Relaxed point defects in Sr5Ga6O14 (P21/c)

Each is one defect in a periodic cell, named by the atoms that it adds and removes. Nearby atoms may have rearranged, and its site needn't be the most stable one. Unless it was free, the lattice is the bulk crystal's, which may come from another functional.

Zn in place of one Ga atom (Ga23O56Sr20Zn, charge -1), relaxed in r2SCAN:
100
Lattice="8.1561 -8.1903 -0.0255 -8.1561 -8.1903 0.0255 -7.7474 0 -10.8604" pbc="T T T"
Sr -4.404 -10.235 -10.859
Sr -12.574 -10.267 -10.829
Sr -9.075 -11.566 -10.51
Sr -9.048 -3.36 -10.528
O -8.658 -14.107 -9.829
O -8.649 -5.9 -9.842
O -11.186 -11.792 -9.499
O -3.012 -11.803 -9.543
O -5.056 -14.232 -9.371
O -11.263 -8.27 -9.399
O -3.095 -8.281 -9.396
O -5.043 -6.043 -9.364
O -5.945 -8.867 -9.22
O -5.947 -0.675 -9.236
O -6.509 -11.662 -9.102
O -8.641 -9.675 -9.109
O -0.485 -9.671 -9.119
O -6.481 -3.463 -9.116
Ga -4.674 -7.702 -8.563
Ga -12.839 -7.702 -8.541
Ga -7.002 -10.062 -8.259
Ga -6.992 -1.872 -8.262
Ga -10.041 -8.898 -8.177
Ga -1.88 -8.902 -8.169
Ga -5.667 -12.997 -8.114
Ga -5.652 -4.797 -8.117
Ga -8.7 -5.976 -8.032
Ga -0.552 -5.978 -8.039
Ga -2.864 -11.799 -7.743
Ga -2.87 -3.596 -7.726
O -7.059 -13.788 -7.183
O -9.2 -7.568 -7.178
O -1.08 -7.552 -7.172
O -7.054 -5.582 -7.192
O -9.757 -4.782 -7.066
O -1.588 -4.756 -7.081
O -4.446 -12.361 -6.896
O -2.471 -10.154 -6.922
O -10.644 -10.129 -6.91
O -4.442 -4.18 -6.877
O -4.523 -15.915 -6.77
O -4.529 -7.721 -6.762
O 1.101 -10.016 -6.479
O -7.053 -9.995 -6.444
Sr -6.643 -7.452 -5.763
Sr 1.56 -7.403 -5.688
Sr -3.137 -14.349 -5.455
Sr 0.185 -12.277 -5.454
Sr -3.113 -6.174 -5.459
Sr -4.607 -10.224 -5.388
Sr 0.226 -4.108 -5.429
Sr -4.654 -2.021 -5.378
Sr -9.275 -8.933 -5.073
Sr -1.057 -8.923 -5.067
O -8.841 -6.379 -4.405
O -0.724 -6.352 -4.418
O -3.208 -8.67 -4.098
O -3.216 -0.496 -4.091
O -3.31 -12.172 -3.992
O 2.93 -6.176 -4.048
O -3.322 -3.999 -3.994
O -5.243 -6.259 -3.932
O 1.981 -11.653 -3.806
O -6.148 -11.582 -3.772
O -0.711 -10.833 -3.673
O 1.388 -8.87 -3.747
O -6.711 -8.81 -3.663
O -0.694 -2.619 -3.683
Ga -4.887 -12.786 -3.142
Ga -4.882 -4.596 -3.131
Ga 0.946 -10.413 -2.851
Ga -7.212 -10.405 -2.811
Ga -2.107 -3.386 -2.755
Ga -2.11 -11.589 -2.736
Ga -5.859 -7.485 -2.672
Zn 2.333 -7.491 -2.696
Ga -0.742 -14.506 -2.616
Ga -0.744 -6.306 -2.595
Ga -3.066 -8.687 -2.297
Ga 5.069 -8.678 -2.31
O -1.76 -15.731 -1.664
O -1.287 -12.938 -1.744
O -7.25 -6.687 -1.744
O 0.853 -6.653 -1.742
O -1.317 -4.726 -1.747
O -1.814 -7.515 -1.64
O -2.683 -10.334 -1.478
O -2.679 -2.153 -1.49
O -4.65 -8.122 -1.445
O 3.581 -8.119 -1.367
O 3.456 -4.519 -1.362
O -4.722 -4.587 -1.332
O 0.9 -10.515 -1.03
O 0.887 -2.28 -1.022
Sr 1.321 -13.004 -0.352
Sr 1.341 -4.848 -0.359
Sr 0.042 -8.213 -0.067
Sr 4.808 -6.17 -0.095
Sr -0.001 -16.374 -0.004
Sr -3.311 -6.124 -0.029

Zn in place of one Ga atom (Ga23O56Sr20Zn, charge +1, atomic moments summing to 1.7 μB), loosely relaxed in r2SCAN:
100
Lattice="8.1561 -8.1903 -0.0255 -8.1561 -8.1903 0.0255 -7.7474 0 -10.8604" pbc="T T T"
Sr 0.389 -8.185 -10.884
Sr -12.582 -10.222 -10.794
Sr -4.447 -10.228 -10.848
Sr -9.083 -11.535 -10.514
Sr -9.064 -3.376 -10.527
O -8.643 -14.076 -9.837
O -8.657 -5.891 -9.84
O -11.194 -11.788 -9.5
O -3.064 -11.844 -9.517
O -11.201 -8.314 -9.48
O -5.012 -14.138 -9.401
O -3.115 -8.285 -9.435
O -5.044 -6.025 -9.369
O -5.956 -8.837 -9.222
O -5.997 -0.659 -9.23
O -6.483 -11.624 -9.113
O -8.63 -9.68 -9.087
O -0.514 -9.697 -9.107
O -6.492 -3.444 -9.095
Zn -12.787 -7.669 -8.586
Ga -4.677 -7.682 -8.569
Ga -6.989 -10.041 -8.248
Ga -10.034 -8.893 -8.193
Ga -1.905 -8.879 -8.189
Ga -7.016 -1.863 -8.236
Ga -5.674 -12.95 -8.115
Ga -5.656 -4.793 -8.112
Ga -8.71 -5.961 -8.026
Ga -0.555 -5.953 -8.05
Ga -2.879 -11.802 -7.703
Ga -2.885 -3.586 -7.729
O -7.037 -13.802 -7.199
O -9.271 -7.535 -7.172
O -1.077 -7.54 -7.194
O -7.06 -5.587 -7.195
O -1.58 -4.725 -7.083
O -9.742 -4.75 -7.045
O -4.444 -12.403 -6.863
O -10.713 -10.085 -6.92
O -2.523 -10.131 -6.947
O -4.445 -4.183 -6.867
O -4.514 -7.71 -6.77
O -4.482 -16.001 -6.73
O -7.062 -9.989 -6.435
O 1.089 -9.979 -6.448
Sr 1.471 -7.461 -5.759
Sr -6.628 -7.442 -5.751
Sr -3.108 -6.166 -5.465
Sr -3.057 -14.323 -5.41
Sr -7.928 -12.293 -5.411
Sr -4.648 -10.215 -5.377
Sr -7.928 -4.101 -5.41
Sr -4.65 -2.088 -5.326
Sr -1.144 -8.95 -5.106
Sr -9.247 -8.932 -5.084
O -8.843 -6.377 -4.393
O -0.65 -6.408 -4.441
O -3.242 -8.668 -4.097
O -3.213 -0.484 -4.105
O -3.303 -12.206 -3.984
O 2.907 -6.254 -3.981
O -3.31 -4.016 -3.975
O -5.249 -6.254 -3.924
O -6.156 -11.624 -3.768
O 1.992 -11.638 -3.771
O -0.696 -10.801 -3.672
O -6.682 -8.836 -3.663
O 1.493 -8.837 -3.695
O -0.69 -2.613 -3.677
Ga -4.879 -12.788 -3.13
Ga -4.875 -4.607 -3.114
Ga -7.203 -10.418 -2.803
Ga 0.946 -10.41 -2.833
Ga -2.096 -11.586 -2.74
Ga -5.856 -7.496 -2.67
Ga 2.313 -7.487 -2.705
Ga -2.086 -3.398 -2.749
Ga -0.737 -14.509 -2.602
Ga -0.732 -6.326 -2.623
Ga -3.069 -8.695 -2.299
Ga 5.094 -8.689 -2.327
O -1.256 -12.923 -1.751
O 0.913 -6.703 -1.78
O -1.253 -4.742 -1.767
O -1.791 -15.715 -1.651
O -1.778 -7.536 -1.671
O -7.249 -6.704 -1.738
O -2.704 -10.347 -1.491
O 3.525 -8.106 -1.471
O -2.7 -2.159 -1.493
O -4.633 -8.098 -1.438
O 3.445 -4.598 -1.362
O -4.711 -4.574 -1.312
O 0.897 -10.467 -1.019
O 0.883 -2.291 -1.013
Sr 1.292 -12.988 -0.373
Sr 1.334 -4.824 -0.349
Sr -3.306 -6.18 -0.059
Sr 4.834 -6.131 -0.056
Sr -0.009 -8.187 -0.005

Zn in place of one Ga atom (Ga23O56Sr20Zn, charge +3), loosely relaxed in r2SCAN:
100
Lattice="8.1561 -8.1903 -0.0255 -8.1561 -8.1903 0.0255 -7.7474 0 -10.8604" pbc="T T T"
Sr -2.833 -6.171 -10.867
Sr -15.821 -8.213 -10.792
Sr -11.09 -6.138 -10.805
Sr -4.469 -10.385 -10.726
Sr -12.557 -10.023 -10.698
Sr -9.09 -11.521 -10.53
Sr -8.99 -3.432 -10.439
O -8.577 -5.927 -9.859
O -8.586 -14.085 -9.843
O -11.253 -11.78 -9.586
O -2.977 -11.896 -9.532
O -3.092 -8.24 -9.426
O -5.048 -6.028 -9.419
O -5.034 -14.222 -9.259
O -11.281 -8.241 -9.327
O -5.932 -8.855 -9.225
O -6.435 -11.62 -9.075
O -0.473 -9.716 -9.108
O -8.636 -9.62 -9.127
O -6.503 -3.457 -9.133
O -5.951 -0.643 -9.09
Ga -4.679 -7.676 -8.586
Ga -12.828 -7.674 -8.418
Ga -7 -10.034 -8.261
Ga -10.007 -8.864 -8.151
Ga -1.858 -8.866 -8.228
Ga -5.658 -4.8 -8.152
Ga -7.007 -1.896 -8.197
Ga -0.523 -5.956 -8.052
Ga -5.653 -12.946 -8.04
Ga -8.661 -5.934 -8.032
Ga -2.904 -3.587 -7.803
Ga -2.829 -11.748 -7.735
O -0.985 -7.572 -7.23
O -7.013 -5.614 -7.198
O -1.65 -4.77 -7.171
O -7.072 -13.701 -7.129
O -9.269 -7.487 -7.137
O -9.621 -4.638 -7.078
O -2.568 -10.063 -6.99
O -4.384 -12.339 -6.861
O -10.634 -10.135 -6.921
O -4.467 -4.129 -6.914
O -4.571 -7.691 -6.777
O -4.481 -15.952 -6.638
O -7.108 -9.951 -6.453
O 1.118 -10.019 -6.394
Sr -6.733 -7.506 -5.769
Sr 1.409 -7.407 -5.757
Sr -3.063 -14.157 -5.615
Sr -8.099 -12.121 -5.502
Sr -3.185 -6.121 -5.486
Sr -4.636 -2.022 -5.48
Sr -4.674 -10.132 -5.419
Sr -7.77 -4.166 -5.338
Sr -1.201 -9.03 -5.178
Sr -9.561 -8.793 -4.998
O -0.765 -6.389 -4.574
O -8.941 -6.413 -4.355
O 2.94 -6.207 -4.285
O -3.243 -8.568 -4.097
O -3.367 -12.085 -4.036
O -5.367 -6.055 -3.936
O -3.214 -4.036 -3.896
O -6.254 -11.604 -3.829
O 4.549 -8.535 -3.786
O 2.118 -11.332 -3.701
O -0.692 -10.888 -3.662
O -6.527 -8.787 -3.655
O -0.716 -2.407 -3.629
Ga -4.954 -12.768 -3.374
O 0.912 -8.595 -3.411
Ga -4.852 -4.46 -3.065
Ga -2.146 -11.6 -2.757
Ga -7.165 -10.323 -2.821
Zn 3.131 -7.265 -2.754
Ga -0.759 -6.436 -2.79
Ga 0.85 -10.429 -2.699
Ga -5.83 -7.366 -2.681
Ga -1.915 -3.487 -2.717
Ga -0.795 -14.542 -2.56
O 1.018 -7.484 -2.47
Ga -3.075 -8.648 -2.3
Ga 5.172 -8.893 -2.063
O -0.837 -4.799 -1.881
O 3.261 -5.416 -1.755
O -1.462 -12.993 -1.731
O -1.718 -7.529 -1.66
O -7.28 -6.681 -1.739
O 6.438 -7.66 -1.614
O -2.801 -10.347 -1.528
O -4.591 -7.949 -1.428
O -2.596 -2.37 -1.384
O -4.754 -4.562 -1.262
O 3.591 -8.265 -1.246
O 1.069 -2.312 -1.032
O 0.794 -10.544 -0.911
Sr 1.383 -4.804 -0.403
Sr 1.295 -13.098 -0.228
Sr 0.101 -8.179 -0.001

Zn in place of one Ga atom (Ga23O56Sr20Zn, atomic moments summing to 0.9 μB), loosely relaxed in r2SCAN:
100
Lattice="8.1561 -8.1903 -0.0255 -8.1561 -8.1903 0.0255 -7.7474 0 -10.8604" pbc="T T T"
Sr -7.746 -8.188 -10.853
Sr 0.388 -8.179 -10.869
Sr -4.426 -10.27 -10.831
Sr -12.558 -10.244 -10.792
Sr -9.054 -11.536 -10.516
Sr -9.091 -3.372 -10.489
O -8.652 -14.082 -9.844
O -8.65 -5.907 -9.832
O -11.174 -11.807 -9.513
O -3.039 -11.815 -9.523
O -5.053 -14.234 -9.369
O -11.26 -8.279 -9.388
O -3.099 -8.269 -9.431
O -5.056 -6.038 -9.379
O -5.947 -8.858 -9.221
O -5.955 -0.666 -9.222
O -6.479 -11.651 -9.111
O -8.645 -9.67 -9.086
O -0.493 -9.683 -9.108
O -6.478 -3.456 -9.112
Ga -4.671 -7.694 -8.574
Ga -12.836 -7.699 -8.537
Ga -6.994 -10.062 -8.257
Ga -6.997 -1.871 -8.252
Ga -1.895 -8.893 -8.187
Ga -5.649 -12.99 -8.113
Ga -10.045 -8.891 -8.149
Ga -0.544 -5.97 -8.055
Ga -5.649 -4.797 -8.118
Ga -8.707 -5.964 -8.016
Ga -2.876 -11.786 -7.723
Ga -2.864 -3.598 -7.736
O -7.054 -13.776 -7.194
O -1.056 -7.556 -7.199
O -9.228 -7.546 -7.156
O -7.055 -5.572 -7.193
O -9.746 -4.752 -7.052
O -1.599 -4.773 -7.095
O -4.441 -12.377 -6.869
O -10.635 -10.14 -6.898
O -2.5 -10.128 -6.929
O -4.439 -4.172 -6.883
O -4.526 -15.91 -6.762
O -4.507 -7.69 -6.777
O 1.11 -9.993 -6.463
O -7.057 -9.982 -6.447
Sr -6.614 -7.434 -5.767
Sr 1.518 -7.448 -5.784
Sr -3.106 -14.367 -5.474
Sr -3.118 -6.151 -5.459
Sr -7.964 -12.274 -5.436
Sr -4.644 -10.205 -5.37
Sr -7.942 -4.09 -5.418
Sr -4.614 -2.027 -5.389
Sr -9.215 -8.941 -5.052
Sr -1.118 -8.928 -5.106
O -8.835 -6.39 -4.394
O -0.693 -6.388 -4.416
O -3.216 -8.659 -4.087
O -3.201 -0.477 -4.089
O -3.29 -12.214 -3.969
O -3.321 -4.007 -3.97
O -6.142 -11.681 -3.87
O 2.935 -6.266 -3.939
O -5.245 -6.232 -3.925
O 1.996 -11.611 -3.8
O -0.689 -10.788 -3.677
O -6.584 -8.842 -3.727
O 1.484 -8.828 -3.689
O -0.723 -2.653 -3.693
Ga -4.87 -12.785 -3.126
Ga -4.89 -4.583 -3.114
Zn -7.165 -10.465 -2.794
Ga 0.955 -10.41 -2.831
Ga -2.077 -11.578 -2.743
Ga -5.838 -7.507 -2.691
Ga 2.303 -7.495 -2.685
Ga -2.097 -3.405 -2.734
Ga -0.738 -14.51 -2.606
Ga -0.755 -6.324 -2.603
Ga -3.064 -8.687 -2.289
Ga 5.096 -8.683 -2.31
O -1.229 -12.912 -1.754
O -7.25 -6.736 -1.752
O 0.899 -6.705 -1.771
O -1.287 -4.75 -1.73
O -1.804 -15.692 -1.633
O -1.787 -7.533 -1.629
O -2.694 -10.347 -1.486
O 3.52 -8.112 -1.454
O -2.678 -2.146 -1.477
O -4.632 -8.1 -1.428
O -4.736 -4.556 -1.313
O 3.398 -4.543 -1.348
O 0.897 -10.473 -1.017
O 0.84 -2.29 -0.953
Sr 1.307 -13.042 -0.343
Sr 1.286 -4.852 -0.333
Sr -3.334 -6.124 -0.023
Sr 4.821 -6.113 -0.046

Zn in place of one Ga atom (Ga23O56Sr20Zn, charge +2, atomic moments summing to 0.9 μB), loosely relaxed in r2SCAN:
100
Lattice="8.1561 -8.1903 -0.0255 -8.1561 -8.1903 0.0255 -7.7474 0 -10.8604" pbc="T T T"
Sr -2.844 -6.194 -10.867
Sr -15.825 -8.207 -10.786
Sr -11.108 -6.127 -10.801
Sr -4.446 -10.385 -10.732
Sr -12.56 -10.025 -10.709
Sr -9.087 -11.532 -10.532
Sr -8.993 -3.438 -10.437
O -8.577 -5.933 -9.856
O -8.596 -14.094 -9.843
O -11.252 -11.782 -9.588
O -2.971 -11.906 -9.529
O -3.086 -8.253 -9.413
O -5.05 -6.041 -9.42
O -5.056 -14.244 -9.27
O -11.279 -8.249 -9.333
O -5.931 -8.858 -9.227
O -6.436 -11.626 -9.073
O -0.471 -9.717 -9.107
O -8.634 -9.626 -9.131
O -6.506 -3.468 -9.133
O -5.949 -0.66 -9.103
Ga -4.672 -7.687 -8.568
Ga -12.831 -7.69 -8.418
Ga -6.997 -10.036 -8.263
Ga -10.009 -8.873 -8.153
Ga -1.858 -8.877 -8.213
Ga -5.652 -4.81 -8.154
Ga -7.005 -1.903 -8.199
Ga -0.524 -5.969 -8.051
Ga -5.648 -12.96 -8.049
Ga -8.661 -5.937 -8.031
Ga -2.898 -3.596 -7.806
Ga -2.819 -11.756 -7.738
O -0.971 -7.584 -7.224
O -7.015 -5.607 -7.197
O -1.652 -4.785 -7.168
O -7.072 -13.706 -7.133
O -9.26 -7.496 -7.144
O -9.622 -4.653 -7.066
O -2.54 -10.083 -6.969
O -4.384 -12.345 -6.867
O -10.614 -10.15 -6.919
O -4.467 -4.127 -6.916
O -4.574 -7.698 -6.765
O -4.493 -15.964 -6.647
O -7.11 -9.957 -6.454
O 1.119 -10.029 -6.397
Sr -6.718 -7.503 -5.78
Sr 1.427 -7.406 -5.742
Sr -3.085 -14.179 -5.617
Sr -8.095 -12.139 -5.497
Sr -3.195 -6.138 -5.476
Sr -4.63 -2.002 -5.495
Sr -4.658 -10.117 -5.43
Sr -7.77 -4.158 -5.335
Sr -1.192 -9.01 -5.157
Sr -9.531 -8.797 -5.007
O -0.773 -6.372 -4.567
O -8.944 -6.407 -4.358
O 2.936 -6.182 -4.289
O -3.246 -8.561 -4.097
O -3.366 -12.079 -4.035
O -5.389 -6.037 -3.938
O -3.217 -4.036 -3.896
O -6.245 -11.588 -3.833
O 4.592 -8.539 -3.816
O 2.125 -11.309 -3.702
O -0.684 -10.885 -3.657
O -6.548 -8.772 -3.657
O -0.712 -2.417 -3.634
Ga -4.954 -12.762 -3.368
O 0.897 -8.571 -3.393
Ga -4.858 -4.449 -3.057
Ga -2.146 -11.588 -2.759
Ga -7.163 -10.318 -2.824
Zn 3.118 -7.251 -2.756
Ga -0.758 -6.439 -2.782
Ga 0.858 -10.403 -2.698
Ga -5.84 -7.352 -2.683
Ga -1.918 -3.487 -2.717
Ga -0.803 -14.536 -2.565
O 0.996 -7.456 -2.441
Ga -3.086 -8.635 -2.303
Ga 5.171 -8.886 -2.08
O -0.841 -4.795 -1.876
O -1.466 -12.986 -1.733
O -7.291 -6.675 -1.737
O 3.267 -5.383 -1.737
O 6.437 -7.654 -1.616
O -1.742 -7.513 -1.649
O -2.798 -10.336 -1.528
O -4.609 -7.95 -1.431
O -2.58 -2.357 -1.388
O 3.592 -8.279 -1.266
O -4.76 -4.558 -1.261
O 1.072 -2.31 -1.037
O 0.793 -10.539 -0.911
Sr 1.372 -4.807 -0.405
Sr 1.298 -13.084 -0.236
Sr 0.097 -8.182 -0.012

Sb in place of one Ga atom (Ga23O56SbSr20, charge +2), loosely relaxed in r2SCAN:
100
Lattice="8.1561 -8.1903 -0.0255 -8.1561 -8.1903 0.0255 -7.7474 0 -10.8604" pbc="T T T"
Sr -15.813 -8.159 -10.759
Sr -7.658 -8.168 -10.837
Sr -11.085 -6.134 -10.845
Sr -2.821 -6.136 -10.781
Sr -4.468 -10.396 -10.708
Sr -12.577 -10.055 -10.687
Sr -9.072 -11.481 -10.563
Sr -8.994 -3.426 -10.491
O -8.587 -5.927 -9.853
O -8.612 -14.037 -9.847
O -11.218 -11.812 -9.575
O -2.967 -11.905 -9.542
O -11.272 -8.259 -9.35
O -3.088 -8.251 -9.421
O -5.045 -6.044 -9.405
O -5.073 -14.251 -9.317
O -5.939 -8.87 -9.177
O -6.499 -3.488 -9.171
O -6.43 -11.617 -9.117
O -8.643 -9.654 -9.093
O -0.477 -9.71 -9.141
O -5.956 -0.666 -9.104
Ga -4.67 -7.695 -8.559
Ga -12.824 -7.688 -8.453
Ga -7.009 -10.061 -8.232
Ga -1.855 -8.885 -8.226
Ga -7.015 -1.941 -8.246
Ga -5.647 -12.96 -8.099
Ga -10.026 -8.882 -8.145
Ga -0.542 -5.917 -8.057
Ga -5.672 -4.811 -8.149
Ga -8.683 -5.957 -8.036
Ga -2.835 -11.769 -7.751
Ga -2.902 -3.588 -7.78
O -0.975 -7.561 -7.258
O -7.073 -13.687 -7.173
O -7.047 -5.588 -7.187
O -9.26 -7.518 -7.135
O -1.645 -4.761 -7.111
O -9.689 -4.713 -7.07
O -2.522 -10.095 -6.976
O -4.406 -12.35 -6.882
O -10.662 -10.132 -6.905
O -4.48 -4.128 -6.92
O -4.553 -7.702 -6.754
O -4.507 -15.974 -6.682
O 1.079 -10.078 -6.454
O -7.124 -9.987 -6.419
Sr 1.382 -7.505 -5.954
Sr -6.702 -7.473 -5.761
Sr -3.106 -14.248 -5.627
Sr -4.662 -10.122 -5.453
Sr -3.182 -6.126 -5.458
Sr -7.907 -4.121 -5.372
Sr 0.145 -4.055 -5.432
Sr -4.703 -2.018 -5.42
Sr -1.22 -8.948 -5.151
Sr -9.499 -8.854 -5.018
O -0.726 -6.451 -4.471
O -8.967 -6.452 -4.36
O 2.71 -6.154 -4.337
O -3.28 -12.16 -4.054
O -3.274 -8.634 -4.085
O -5.294 -6.168 -3.93
O -3.278 -3.97 -3.947
O 2.032 -11.554 -3.782
O -6.169 -11.588 -3.748
O -0.664 -10.731 -3.651
O -6.627 -8.792 -3.661
O 1.664 -8.784 -3.694
O 4.473 -8.254 -3.723
O -0.711 -2.472 -3.628
Ga -4.873 -12.779 -3.389
Ga -4.867 -4.542 -3.09
Ga -2.075 -11.559 -2.781
Ga 0.992 -10.36 -2.815
Ga -7.18 -10.335 -2.796
Sb 2.707 -7.368 -2.785
Ga -5.842 -7.426 -2.672
Ga -0.709 -6.412 -2.663
Ga -2.013 -3.45 -2.724
Ga -0.801 -14.539 -2.571
Ga -3.089 -8.677 -2.29
Ga 5.132 -8.769 -2.051
O 1.009 -6.82 -1.899
O 3.41 -5.603 -1.861
O -1.334 -12.931 -1.767
O -7.287 -6.702 -1.751
O -1.062 -4.764 -1.817
O -1.738 -7.58 -1.643
O -2.848 -10.402 -1.537
O 6.395 -7.575 -1.539
O -4.624 -8.02 -1.414
O -2.658 -2.26 -1.43
O -4.737 -4.574 -1.291
O 3.461 -8.29 -1.24
O 0.866 -10.472 -1.013
O 1.051 -2.322 -1.016
Sr 1.406 -4.861 -0.447
Sr 1.284 -13.04 -0.334

Sb in place of one Ga atom (Ga23O56SbSr20), loosely relaxed in r2SCAN:
100
Lattice="8.1561 -8.1903 -0.0255 -8.1561 -8.1903 0.0255 -7.7474 0 -10.8604" pbc="T T T"
Sr -8.97 -11.534 -10.488
Sr -9.011 -3.332 -10.468
O -8.602 -14.126 -9.854
O -8.705 -5.992 -9.831
O -11.118 -11.913 -9.591
O -2.962 -11.665 -9.535
O -3.024 -8.251 -9.416
O -11.392 -8.202 -9.423
O -5.072 -6.089 -9.394
O -4.874 -13.983 -9.341
O -5.924 -8.879 -9.232
O -6.616 -11.613 -9.077
O -8.707 -9.563 -9.101
O -0.305 -9.584 -9.083
O -6.891 -3.756 -9.005
Sb -13.247 -7.848 -8.747
Ga -4.631 -7.732 -8.57
O -5.187 -1.705 -8.478
Ga -7.055 -9.987 -8.251
Ga -10.171 -8.861 -8.18
Ga -1.789 -8.864 -8.183
Ga -5.666 -12.881 -8.083
Ga -0.541 -5.936 -8.063
Ga -5.752 -4.936 -8.099
Ga -6.972 -2.112 -8.123
Ga -8.759 -5.986 -8.014
Ga -2.957 -3.614 -7.809
Ga -2.85 -11.728 -7.739
O -7.059 -13.704 -7.175
O -1.029 -7.51 -7.157
O -9.457 -7.503 -7.146
O -7.109 -5.747 -7.137
O -9.749 -4.717 -7.065
O -1.634 -4.746 -7.137
O -10.666 -10.168 -6.951
O -4.659 -15.76 -6.904
O -4.437 -12.251 -6.871
O -2.445 -10.083 -6.937
O -4.492 -4.275 -6.93
O -4.514 -7.73 -6.769
O 0.949 -10.05 -6.357
O -7.108 -9.923 -6.434
Sr -6.583 -7.485 -5.675
Sr 1.422 -7.365 -5.723
Sr -4.69 -2.03 -5.574
Sr -3.145 -14.311 -5.54
Sr -8.045 -12.201 -5.452
Sr -3.101 -6.161 -5.494
Sr -4.622 -10.196 -5.381
Sr -7.953 -4.144 -5.4
Sr -1.107 -8.969 -5.085
Sr -9.313 -8.902 -5.103
O -8.864 -6.387 -4.405
O -0.687 -6.321 -4.428
O -3.304 -0.481 -4.169
O -3.225 -8.659 -4.083
O -3.324 -12.176 -3.973
O 2.903 -6.239 -3.96
O -3.259 -4.009 -3.992
O -5.238 -6.228 -3.895
O -6.196 -11.625 -3.791
O 2.039 -11.586 -3.834
O -0.684 -10.844 -3.663
O 1.393 -8.793 -3.674
O -6.631 -8.828 -3.605
O -0.693 -2.538 -3.645
Ga -4.903 -12.767 -3.138
Ga -4.845 -4.551 -3.141
Ga 0.968 -10.422 -2.85
Ga -7.192 -10.41 -2.785
Ga -2.104 -11.571 -2.731
Ga 2.28 -7.477 -2.708
Ga -2.087 -3.355 -2.733
Ga -0.761 -14.467 -2.623
Ga -5.839 -7.46 -2.627
Ga -0.745 -6.267 -2.615
Ga 5.049 -8.661 -2.394
Ga -3.05 -8.646 -2.289
O 0.9 -6.663 -1.782
O -1.844 -15.676 -1.713
O -1.3 -12.916 -1.728
O -1.779 -7.48 -1.654
O -7.273 -6.677 -1.739
O -1.237 -4.682 -1.732
O -2.648 -10.301 -1.48
O 3.5 -8.097 -1.489
O -2.666 -2.084 -1.501
O -4.616 -8.08 -1.404
O 3.41 -4.515 -1.36
O -4.69 -4.512 -1.339
O 0.926 -10.499 -1.032
O 0.937 -2.273 -0.981
Sr 1.377 -13.019 -0.322
Sr 1.302 -4.848 -0.335
Sr 7.998 -8.194 -0.133
Sr 4.834 -6.072 -0.053
Sr -4.733 -10.365 -0.037
Sr 3.361 -10.225 -0.018
Sr 0.021 -8.173 -0.025
Sr -3.285 -6.067 -0.027

Sb in place of one Ga atom (Ga23O56SbSr20, charge +1, atomic moments summing to 0.8 μB), loosely relaxed in r2SCAN:
100
Lattice="8.1561 -8.1903 -0.0255 -8.1561 -8.1903 0.0255 -7.7474 0 -10.8604" pbc="T T T"
Sr -2.867 -6.175 -10.855
Sr -7.733 -16.361 -10.825
Sr -7.717 -8.194 -10.812
Sr -4.447 -10.364 -10.747
Sr -12.608 -10.103 -10.684
Sr -9.099 -11.516 -10.548
Sr -9.032 -3.389 -10.5
O -8.654 -14.059 -9.85
O -8.592 -5.906 -9.841
O -2.979 -11.877 -9.526
O -11.222 -11.828 -9.546
O -5.036 -14.223 -9.357
O -11.268 -8.267 -9.382
O -3.092 -8.266 -9.398
O -5.047 -6.047 -9.392
O -5.954 -8.861 -9.182
O -6.433 -11.621 -9.109
O -8.656 -9.687 -9.077
O -0.481 -9.703 -9.122
O -6.431 -3.448 -9.143
O -5.982 -0.623 -9.149
Ga -4.676 -7.697 -8.557
Ga -12.825 -7.669 -8.504
Ga -7.009 -10.068 -8.23
Ga -1.859 -8.888 -8.195
Ga -7.003 -1.905 -8.248
Ga -5.627 -12.967 -8.111
Ga -10.042 -8.879 -8.147
Ga -0.54 -5.929 -8.06
Ga -5.63 -4.797 -8.131
Ga -8.674 -5.952 -8.024
Ga -2.853 -3.6 -7.758
Ga -2.831 -11.788 -7.731
O -7.043 -13.754 -7.224
O -1.003 -7.551 -7.224
O -9.227 -7.531 -7.158
O -7.033 -5.557 -7.189
O -1.568 -4.735 -7.077
O -9.706 -4.745 -7.05
O -4.41 -12.35 -6.881
O -10.662 -10.131 -6.921
O -2.482 -10.119 -6.946
O -4.419 -4.18 -6.893
O -4.534 -7.705 -6.753
O -4.507 -15.953 -6.738
O 1.099 -10.057 -6.461
O -7.073 -9.99 -6.419
Sr 1.434 -7.534 -5.954
Sr -6.671 -7.426 -5.752
Sr -3.088 -14.347 -5.554
Sr -4.622 -10.121 -5.495
Sr -3.153 -6.113 -5.459
Sr 0.231 -12.282 -5.403
Sr 0.314 -4.165 -5.38
Sr -4.609 -2.019 -5.399
Sr -9.286 -8.957 -5.053
Sr -1.183 -8.92 -5.101
O -8.887 -6.389 -4.382
O -0.752 -6.429 -4.422
O 2.581 -5.959 -4.385
O -3.242 -12.2 -4.057
O -3.275 -8.644 -4.086
O -3.261 -0.449 -4.002
O -5.303 -6.183 -3.919
O -3.298 -4.014 -3.945
O 2.026 -11.541 -3.773
O -6.055 -11.406 -3.763
O 1.504 -8.75 -3.687
O -0.657 -2.64 -3.653
O -0.68 -10.744 -3.644
O -6.803 -8.724 -3.633
Ga -4.868 -12.698 -3.358
Ga -4.886 -4.546 -3.09
Ga -2.078 -11.578 -2.772
Ga 0.971 -10.354 -2.81
Ga -7.199 -10.329 -2.783
Sb 2.575 -7.281 -2.756
Ga -5.894 -7.422 -2.66
Ga -2.039 -3.458 -2.732
Ga -0.788 -14.528 -2.595
Ga -0.789 -6.406 -2.615
Ga -3.131 -8.711 -2.289
Ga 5.14 -8.783 -2.23
O -1.322 -12.931 -1.753
O 0.911 -6.785 -1.808
O -7.297 -6.672 -1.714
O 3.284 -5.344 -1.745
O -1.2 -4.8 -1.746
O -1.794 -7.611 -1.619
O 6.361 -7.554 -1.614
O -2.865 -10.423 -1.529
O -4.678 -8.068 -1.431
O -2.62 -2.236 -1.447
O 3.53 -8.315 -1.29
O -4.751 -4.563 -1.289
O 0.851 -10.465 -1.004
O 0.984 -2.316 -1.001
Sr 1.332 -4.846 -0.365
Sr 1.276 -13.016 -0.323
Sr -3.332 -6.116 -0.009
